Relaxed crystal structures

CaLaYO4 (Pnma), relaxed in r2SCAN:
{"group": "Pnma", "cell": {"a": 10.061, "b": 3.41, "c": 11.939}, "sites": [["La", "4c", 0.2527, 0.25, 0.1508], ["Ca", "4c", 0.0804, 0.25, 0.3888], ["Y", "4c", 0.0746, 0.25, 0.8872], ["O", "4c", 0.0903, 0.25, 0.5855], ["O", "4c", 0.2742, 0.25, 0.8065], ["O", "4c", 0.3703, 0.25, 0.5213], ["O", "4c", 0.4984, 0.25, 0.2921]]}

CaLaYO4 (Pnma), relaxed in r2SCAN:
{"group": "Pnma", "cell": {"a": 9.814, "b": 3.466, "c": 12.097}, "sites": [["Ca", "4c", 0.2599, 0.25, 0.1483], ["La", "4c", 0.1095, 0.25, 0.3913], ["Y", "4c", 0.0548, 0.25, 0.8841], ["O", "4c", 0.0683, 0.25, 0.5889], ["O", "4c", 0.255, 0.25, 0.799], ["O", "4c", 0.3573, 0.25, 0.5031], ["O", "4c", 0.5301, 0.25, 0.2982]]}

BaSrCeO4 (Pnma), relaxed in r2SCAN:
{"group": "Pnma", "cell": {"a": 10.634, "b": 3.61, "c": 12.618}, "sites": [["Ba", "4c", 0.261, 0.25, 0.1507], ["Sr", "4c", 0.0825, 0.25, 0.393], ["Ce", "4c", 0.0719, 0.25, 0.8878], ["O", "4c", 0.0823, 0.25, 0.5871], ["O", "4c", 0.258, 0.25, 0.8275], ["O", "4c", 0.3892, 0.25, 0.5102], ["O", "4c", 0.4949, 0.25, 0.3001]]}

BaSrCeO4 (Pnma), relaxed in r2SCANh:
{"group": "Pnma", "cell": {"a": 10.612, "b": 3.599, "c": 12.602}, "sites": [["Ba", "4c", 0.2613, 0.25, 0.1508], ["Sr", "4c", 0.0825, 0.25, 0.393], ["Ce", "4c", 0.0717, 0.25, 0.888], ["O", "4c", 0.0824, 0.25, 0.5871], ["O", "4c", 0.2569, 0.25, 0.8282], ["O", "4c", 0.3897, 0.25, 0.5104], ["O", "4c", 0.4949, 0.25, 0.3004]]}

RaLa2O4 (Pnma), relaxed in r2SCAN:
{"group": "Pnma", "cell": {"a": 10.917, "b": 3.724, "c": 12.761}, "sites": [["Ra", "4c", 0.2495, 0.25, 0.1459], ["La", "4c", 0.0802, 0.25, 0.3882], ["La", "4c", 0.0755, 0.25, 0.8868], ["O", "4c", 0.0685, 0.25, 0.5752], ["O", "4c", 0.2881, 0.25, 0.8299], ["O", "4c", 0.3795, 0.25, 0.517], ["O", "4c", 0.4859, 0.25, 0.2831]]}

BaLa2O4 (P21/m), relaxed in r2SCAN:
{"group": "P2_1/m", "cell": {"a": 7.222, "b": 4.539, "c": 9.263, "beta": 108.17}, "sites": [["Ba", "2e", 0.2067, 0.25, 0.4476], ["La", "2e", 0.3197, 0.25, 0.8619], ["La", "2e", 0.8163, 0.25, 0.8629], ["O", "2e", -0.0007, 0.25, 0.659], ["O", "2e", 0.144, 0.25, 0.06], ["O", "2e", 0.5001, 0.25, 0.6846], ["O", "2e", 0.6471, 0.25, 0.0463]]}
